Relaxed structures: Pnma CaTiO3(010) on Fm-3m CaO(100)

2 cells of CaTiO3(010) on 5 of CaO(100), with [10-1] along [01-3]; the film is strained by −0.1% and −1.6% in the plane and +0.7% along its normal. The learned potential PET-MAD placed the film on the substrate, for up to three pairs of terminations. DFT then relaxed up to 6 Å on each side of the interface, with the rest of the substrate held and the rest of the film rigid, and the same atoms of each slab alone.

The interface (60 Ca, 100 O and 20 Ti atoms), relaxed in r2SCAN+rVV10:
180
Lattice="3.3892 6.7783 0 -6.7783 3.3892 0 0 0 50.4" pbc="T T F"
Ca -1.694 1.692 6.947
Ca -5.083 5.081 6.947
Ca -1.694 5.081 6.947
Ca 1.696 5.081 6.947
Ca -1.694 8.47 6.947
O -3.39 3.386 6.978
O -0.001 3.386 6.978
O -3.39 6.775 6.978
O -0.001 6.775 6.978
O 3.389 6.775 6.978
O -1.695 1.694 9.323
Ca -6.778 3.388 9.313
Ca -3.389 3.388 9.313
Ca 0.001 3.388 9.313
O -5.085 5.084 9.323
O -1.695 5.084 9.323
O 1.694 5.084 9.323
Ca -3.389 6.777 9.313
Ca 0.001 6.777 9.313
O -1.695 8.473 9.323
O 0 0 11.705
Ca -1.695 1.695 11.705
O -3.389 3.389 11.705
O 0 3.389 11.705
Ca -5.084 5.084 11.705
Ca -1.695 5.084 11.705
Ca 1.695 5.084 11.705
O -3.389 6.778 11.705
O 0 6.778 11.705
Ca -1.695 8.473 11.705
Ca 0 0 14.101
O -1.695 1.695 14.101
Ca -3.389 3.389 14.101
Ca 0 3.389 14.101
O -5.084 5.084 14.101
O -1.695 5.084 14.101
O 1.695 5.084 14.101
Ca -3.389 6.778 14.101
Ca 0 6.778 14.101
O -1.695 8.473 14.101
O 0 0 16.498
Ca -1.695 1.695 16.498
O -3.389 3.389 16.498
O 0 3.389 16.498
Ca -5.084 5.084 16.498
Ca -1.695 5.084 16.498
Ca 1.695 5.084 16.498
O -3.389 6.778 16.498
O 0 6.778 16.498
Ca -1.695 8.473 16.498
Ca 0 0 18.894
O -1.695 1.695 18.894
Ca -3.389 3.389 18.894
Ca 0 3.389 18.894
O -5.084 5.084 18.894
O -1.695 5.084 18.894
O 1.695 5.084 18.894
Ca -3.389 6.778 18.894
Ca 0 6.778 18.894
O -1.695 8.473 18.894
Ca -1.684 5.101 21.235
Ca -1.673 1.691 21.28
O -3.352 3.328 21.277
O 0.029 3.402 21.276
Ca -5.084 5.051 21.258
Ca 1.689 5.113 21.256
O -3.442 6.806 21.286
O 0.041 6.813 21.333
O 3.33 6.765 21.309
Ca -1.723 8.474 21.324
O -1.703 5.056 23.413
O -5.024 4.981 23.461
Ca 0.072 3.47 23.647
O -1.833 8.421 23.63
Ca -3.273 3.439 23.663
Ca -3.411 6.562 23.71
Ca -0.222 6.874 23.84
Ca -6.691 3.374 23.866
O -1.486 1.861 24.014
O 1.438 5.233 24.172
Ti -1.198 1.989 25.983
O -6.286 4.315 25.963
O -3.756 5.701 25.987
O -1.047 6.219 25.957
O 0.008 3.652 26.104
Ti 0.927 5.322 26.076
O -2.745 3.16 26.167
O 1.275 7.205 26.175
Ti -4.483 4.039 26.419
Ti -2.464 7.198 26.546
O -4.214 8.178 26.673
O -1.679 8.852 26.79
Ca -1.599 4.484 27.872
O -1.006 1.949 28.068
O 0.48 5.586 28.142
Ca -5.134 6.562 28.142
Ca 0.042 7.969 28.129
Ca -3.465 9.88 28.127
O -4.589 4.317 28.18
O -2.505 6.622 28.246
O -4.191 8.313 29.748
O -2.531 3.324 29.773
O -1.503 8.755 29.773
O 0.2 3.616 29.875
Ti -1.019 2.157 30.033
Ti -4.4 3.758 30.112
Ti 0.645 5.482 30.055
Ti -2.733 7.173 30.131
O 1.275 7.339 30.247
O -6.231 4.345 30.315
O -3.806 5.658 30.435
O -1.085 6.101 30.451
O -1.033 2.521 31.983
Ca 1.366 2.861 31.983
O -4.171 3.454 31.983
Ca -2.048 4.624 31.983
O 0.913 5.149 31.983
Ca 3.036 6.319 31.983
O -2.727 7.605 31.983
Ca -0.329 7.945 31.983
O -6.222 4.374 33.601
O -3.821 5.645 33.599
O -1.139 6.068 33.601
O 1.263 7.34 33.599
Ti -0.999 2.115 33.901
Ti -4.387 3.81 33.901
Ti 0.697 5.505 33.901
Ti -2.693 7.199 33.901
O -2.552 3.246 34.2
O 0.129 3.67 34.203
O -4.246 8.329 34.2
O -1.566 8.754 34.203
O -0.963 1.71 35.818
O -4.603 4.165 35.819
Ca -1.643 4.69 35.818
O 0.481 5.86 35.819
Ca -5.059 6.453 35.818
O -2.658 6.794 35.818
Ca 0.025 8.148 35.818
Ca -3.338 9.774 35.818
O -2.552 3.245 37.436
O 0.129 3.671 37.436
O -4.246 8.329 37.436
O -1.565 8.754 37.436
Ti -0.999 2.114 37.737
Ti -4.388 3.809 37.736
Ti 0.696 5.504 37.736
Ti -2.693 7.198 37.737
O -6.221 4.374 38.037
O -3.82 5.646 38.04
O -1.138 6.069 38.037
O 1.264 7.34 38.04
O -1.035 2.507 39.633
Ca 1.362 2.883 39.614
O -4.181 3.476 39.634
Ca -2.039 4.611 39.615
O 0.902 5.17 39.634
Ca 3.045 6.305 39.615
O -2.729 7.59 39.633
Ca -0.333 7.966 39.614
O -6.26 4.325 41.307
O -3.884 5.665 41.308
O -1.176 6.02 41.307
O 1.2 7.36 41.308
Ti -0.976 2.13 41.6
Ti -4.36 3.81 41.601
Ti 0.723 5.505 41.601
Ti -2.67 7.213 41.6
O -2.539 3.287 41.819
O 0.166 3.644 41.817
O -4.233 8.371 41.819
O -1.528 8.728 41.817
Ca -1.673 4.821 43.274
Ca -5 6.324 43.271
Ca 0.084 8.019 43.271
Ca -3.368 9.905 43.274
O -1.012 1.777 43.471
O -4.603 4.075 43.471
O 0.481 5.769 43.471
O -2.707 6.861 43.471

The strained slab of Pnma CaTiO3(010) alone (20 Ca, 60 O and 20 Ti atoms), relaxed in r2SCAN+rVV10:
100
Lattice="3.3892 6.7783 0 -6.7783 3.3892 0 0 0 30.72" pbc="T T F"
O -6.211 4.424 6.62
O -3.781 5.608 6.62
O -1.127 6.119 6.62
O 1.303 7.303 6.619
Ti -0.901 2.044 6.979
Ti -4.35 3.919 6.979
Ti 0.734 5.614 6.979
Ti -2.596 7.128 6.979
O -2.658 3.107 7.154
O -0.035 3.709 7.152
O -4.353 8.191 7.153
O -1.73 8.793 7.153
Ca -1.665 4.623 8.66
Ca -5.108 6.482 8.66
Ca -0.024 8.177 8.66
Ca -3.359 9.707 8.66
O -0.929 1.683 8.793
O -4.589 4.192 8.793
O 0.495 5.886 8.793
O -2.624 6.766 8.793
O -2.54 3.239 10.387
O 0.139 3.675 10.386
O -4.235 8.322 10.387
O -1.556 8.758 10.386
Ti -1.034 2.109 10.719
Ti -4.419 3.789 10.72
Ti 0.665 5.483 10.72
Ti -2.729 7.193 10.719
O -6.197 4.394 11.028
O -3.787 5.64 11.029
O -1.113 6.089 11.028
O 1.297 7.334 11.029
O -1.031 2.523 12.608
Ca 1.367 2.863 12.608
O -4.169 3.456 12.608
Ca -2.047 4.626 12.608
O 0.915 5.151 12.608
Ca 3.037 6.32 12.608
O -2.725 7.607 12.608
Ca -0.327 7.947 12.608
O -6.221 4.376 14.226
O -3.819 5.647 14.224
O -1.137 6.07 14.226
O 1.265 7.342 14.224
Ti -0.997 2.117 14.525
Ti -4.385 3.812 14.526
Ti 0.698 5.506 14.526
Ti -2.691 7.201 14.525
O -2.55 3.248 14.825
O 0.131 3.672 14.828
O -4.245 8.332 14.825
O -1.564 8.756 14.828
O -0.961 1.712 16.443
O -4.601 4.167 16.444
Ca -1.642 4.692 16.443
O 0.483 5.862 16.444
Ca -5.057 6.455 16.444
O -2.656 6.796 16.443
Ca 0.027 8.149 16.444
Ca -3.336 9.776 16.443
O -2.55 3.247 18.061
O 0.131 3.673 18.061
O -4.245 8.331 18.061
O -1.564 8.756 18.061
Ti -0.997 2.116 18.362
Ti -4.386 3.811 18.362
Ti 0.698 5.506 18.362
Ti -2.692 7.2 18.362
O -6.22 4.376 18.662
O -3.818 5.648 18.665
O -1.136 6.071 18.662
O 1.266 7.342 18.665
Ca 1.364 2.885 20.239
Ca -2.037 4.613 20.24
Ca 3.047 6.307 20.24
Ca -0.331 7.968 20.239
O -1.033 2.509 20.259
O -4.18 3.478 20.259
O 0.904 5.172 20.259
O -2.727 7.592 20.259
O -6.258 4.327 21.933
O -3.882 5.667 21.933
O -1.175 6.022 21.933
O 1.202 7.362 21.933
Ti -0.974 2.132 22.225
Ti -4.359 3.812 22.226
Ti 0.725 5.507 22.226
Ti -2.669 7.215 22.225
O -2.537 3.289 22.444
O 0.168 3.646 22.442
O -4.232 8.373 22.444
O -1.526 8.73 22.442
Ca -1.671 4.823 23.899
Ca -4.998 6.326 23.896
Ca 0.086 8.021 23.896
Ca -3.366 9.907 23.899
O -1.011 1.779 24.096
O -4.602 4.077 24.096
O 0.482 5.771 24.096
O -2.705 6.863 24.096

The interface (60 Ca, 100 O and 20 Ti atoms), relaxed in r2SCAN+rVV10:
180
Lattice="3.3892 6.7783 0 -6.7783 3.3892 0 0 0 50.4" pbc="T T F"
Ca -1.694 1.692 6.914
O -3.39 3.386 6.945
O -0.001 3.386 6.945
Ca -5.083 5.081 6.914
Ca -1.694 5.081 6.914
Ca 1.696 5.081 6.914
O -3.39 6.775 6.945
O -0.001 6.775 6.945
O 3.389 6.775 6.945
Ca -1.694 8.47 6.914
O -1.695 1.694 9.29
Ca -6.778 3.388 9.28
Ca -3.389 3.388 9.28
Ca 0.001 3.388 9.28
O -5.085 5.084 9.29
O -1.695 5.084 9.29
O 1.694 5.084 9.29
Ca -3.389 6.777 9.28
Ca 0.001 6.777 9.28
O -1.695 8.473 9.29
O 0 0 11.671
Ca -1.695 1.695 11.671
O -3.389 3.389 11.671
O 0 3.389 11.671
Ca -5.084 5.084 11.671
Ca -1.695 5.084 11.671
Ca 1.695 5.084 11.671
O -3.389 6.778 11.671
O 0 6.778 11.671
Ca -1.695 8.473 11.671
Ca 0 0 14.068
O -1.695 1.695 14.068
Ca -3.389 3.389 14.068
Ca 0 3.389 14.068
O -5.084 5.084 14.068
O -1.695 5.084 14.068
O 1.695 5.084 14.068
Ca -3.389 6.778 14.068
Ca 0 6.778 14.068
O -1.695 8.473 14.068
O 0 0 16.465
Ca -1.695 1.695 16.465
O -3.389 3.389 16.465
O 0 3.389 16.465
Ca -5.084 5.084 16.465
Ca -1.695 5.084 16.465
Ca 1.695 5.084 16.465
O -3.389 6.778 16.465
O 0 6.778 16.465
Ca -1.695 8.473 16.465
Ca 0 0 18.861
O -1.695 1.695 18.861
Ca -3.389 3.389 18.861
Ca 0 3.389 18.861
O -5.084 5.084 18.861
O -1.695 5.084 18.861
O 1.695 5.084 18.861
Ca -3.389 6.778 18.861
Ca 0 6.778 18.861
O -1.695 8.473 18.861
Ca -1.659 1.688 21.206
O -6.726 3.379 21.242
Ca 1.724 5.096 21.248
O -3.408 6.78 21.242
Ca -1.7 8.447 21.246
O -3.415 3.368 21.274
O -0.002 3.443 21.259
Ca -5.091 5.104 21.282
Ca -1.747 5.083 21.255
O -0.005 6.749 21.256
O -1.617 1.659 23.427
Ca 0.084 6.762 23.549
Ca -3.357 3.185 23.62
Ca -0.109 3.519 23.604
Ca -6.666 3.453 23.651
O -1.885 5.019 23.655
O -5.2 5.222 23.706
O 1.756 5.208 23.66
Ca -3.458 6.778 23.676
O -1.613 8.33 23.661
O -2.672 2.247 26.006
O -5.925 3.246 26.007
O -0.156 4.549 26.026
O -3.736 6.878 25.985
Ca 0.912 2.342 26.132
Ca -2.514 4.583 26.137
Ca 2.069 5.535 26.134
Ca -1.454 8.027 26.169
O 0.764 6.659 27.612
Ti -2.211 1.802 27.749
O -4.326 4.888 27.659
O -1.86 6.254 27.66
O -0.328 1.335 27.774
Ti -0.339 5.09 27.9
Ti -5.659 3.437 27.956
Ti -3.753 6.698 28.027
O -4.084 2.278 28.216
O -1.613 3.617 28.186
O 1.223 3.92 28.194
O -3.284 8.602 28.176
Ca 0.088 2.556 29.835
Ca -3.203 4.037 29.841
O -0.384 5.452 29.837
O -2.046 1.415 29.859
O -5.653 3.828 29.857
Ca 1.944 5.945 29.865
O -3.51 6.374 29.855
Ca -1.373 7.563 29.864
O -3.978 2.265 31.461
O -1.577 3.537 31.459
O 1.106 3.96 31.461
O -3.271 8.62 31.459
Ti -2.143 1.701 31.761
Ti -5.533 3.396 31.761
Ti -0.449 5.091 31.761
Ti -3.838 6.785 31.761
O -0.308 1.137 32.06
O -4.405 4.951 32.063
O -2.002 6.221 32.06
O 0.678 6.646 32.063
O -2.359 2.057 33.679
Ca 0.601 2.581 33.678
O -5.497 2.991 33.678
Ca -2.815 4.344 33.678
O -0.414 4.686 33.678
Ca 2.269 6.039 33.678
O -4.053 7.141 33.679
Ca -1.094 7.665 33.678
O -0.308 1.136 35.296
O -4.405 4.951 35.296
O -2.002 6.22 35.296
O 0.679 6.646 35.296
Ti -2.144 1.701 35.596
Ti -5.533 3.395 35.597
Ti -0.449 5.09 35.597
Ti -3.838 6.784 35.596
O -3.978 2.266 35.897
O -1.576 3.537 35.9
O 1.106 3.96 35.897
O -3.27 8.621 35.9
O -1.927 1.345 37.514
Ca 0.196 2.515 37.514
O -5.567 3.802 37.515
Ca -3.169 4.142 37.514
O -0.483 5.496 37.515
Ca 1.915 5.837 37.514
O -3.622 6.429 37.514
Ca -1.499 7.599 37.514
O -3.955 2.281 39.097
O -1.547 3.532 39.096
O 1.129 3.976 39.097
O -3.242 8.616 39.096
Ti -2.182 1.672 39.394
Ti -5.577 3.388 39.394
Ti -0.493 5.082 39.394
Ti -3.876 6.756 39.394
O -0.295 1.134 39.727
O -4.392 4.952 39.728
O -1.989 6.218 39.727
O 0.692 6.646 39.728
O -2.353 2.076 41.319
O -5.473 2.962 41.318
O -0.389 4.657 41.318
O -4.047 7.16 41.319
Ca 0.58 2.517 41.449
Ca -2.862 4.371 41.447
Ca 2.221 6.066 41.447
Ca -1.115 7.601 41.449
O -0.417 1.002 42.966
O -4.566 4.981 42.969
O -2.111 6.086 42.966
O 0.518 6.676 42.969
Ti -2.102 1.814 43.132
Ti -5.431 3.325 43.13
Ti -0.347 5.02 43.13
Ti -3.797 6.898 43.132
O -3.975 2.301 43.492
O -1.551 3.502 43.496
O 1.108 3.995 43.492
O -3.245 8.586 43.496

The strained slab of Pnma CaTiO3(010) alone (20 Ca, 60 O and 20 Ti atoms), relaxed in r2SCAN+rVV10:
100
Lattice="3.3892 6.7783 0 -6.7783 3.3892 0 0 0 30.72" pbc="T T F"
O -2.356 1.969 6.617
O -5.541 3.054 6.618
O -0.459 4.747 6.617
O -4.051 7.053 6.617
Ca 0.583 2.712 6.817
Ca -2.746 4.221 6.817
Ca 2.339 5.916 6.817
Ca -1.111 7.796 6.817
O -0.284 1.188 8.274
O -4.353 4.921 8.275
O -1.978 6.272 8.275
O 0.731 6.616 8.274
Ti -2.107 1.704 8.494
Ti -5.501 3.412 8.494
Ti -0.418 5.107 8.493
Ti -3.802 6.788 8.494
O -4.014 2.213 8.787
O -1.638 3.557 8.787
O 1.07 3.908 8.786
O -3.332 8.641 8.786
O -1.938 1.363 10.452
Ca 0.202 2.505 10.482
O -5.569 3.789 10.452
Ca -3.173 4.159 10.481
O -0.486 5.483 10.452
Ca 1.91 5.853 10.481
O -3.633 6.448 10.452
Ca -1.492 7.589 10.482
O -3.977 2.265 12.06
O -1.575 3.536 12.058
O 1.107 3.959 12.06
O -3.27 8.62 12.058
Ti -2.142 1.701 12.36
Ti -5.532 3.396 12.36
Ti -0.448 5.09 12.36
Ti -3.837 6.785 12.36
O -0.307 1.137 12.659
O -4.404 4.951 12.662
O -2.001 6.221 12.659
O 0.68 6.645 12.662
O -2.358 2.056 14.278
Ca 0.602 2.581 14.277
O -5.496 2.991 14.277
Ca -2.814 4.344 14.277
O -0.412 4.685 14.277
Ca 2.27 6.039 14.277
O -4.052 7.14 14.278
Ca -1.093 7.665 14.277
O -0.306 1.136 15.895
O -4.404 4.951 15.895
O -2.001 6.22 15.895
O 0.68 6.646 15.895
Ti -2.142 1.7 16.196
Ti -5.532 3.395 16.196
Ti -0.448 5.089 16.196
Ti -3.837 6.784 16.196
O -3.976 2.265 16.496
O -1.574 3.537 16.499
O 1.107 3.96 16.496
O -3.269 8.62 16.499
O -1.926 1.345 18.113
Ca 0.197 2.515 18.113
O -5.566 3.801 18.114
Ca -3.167 4.142 18.113
O -0.482 5.496 18.114
Ca 1.916 5.836 18.113
O -3.62 6.429 18.113
Ca -1.498 7.599 18.113
O -3.954 2.281 19.696
O -1.546 3.532 19.695
O 1.13 3.976 19.696
O -3.241 8.615 19.695
Ti -2.18 1.672 19.993
Ti -5.576 3.387 19.993
Ti -0.492 5.082 19.993
Ti -3.875 6.755 19.993
O -0.294 1.134 20.326
O -4.391 4.952 20.327
O -1.988 6.217 20.326
O 0.693 6.646 20.327
O -2.352 2.076 21.918
O -5.471 2.962 21.917
O -0.388 4.657 21.917
O -4.046 7.159 21.918
Ca 0.581 2.517 22.048
Ca -2.861 4.371 22.046
Ca 2.223 6.065 22.046
Ca -1.114 7.6 22.048
O -0.415 1.002 23.565
O -4.565 4.981 23.568
O -2.11 6.085 23.565
O 0.519 6.675 23.568
Ti -2.101 1.814 23.731
Ti -5.429 3.325 23.73
Ti -0.346 5.019 23.73
Ti -3.796 6.897 23.731
O -3.974 2.301 24.091
O -1.55 3.502 24.095
O 1.11 3.995 24.091
O -3.244 8.585 24.095
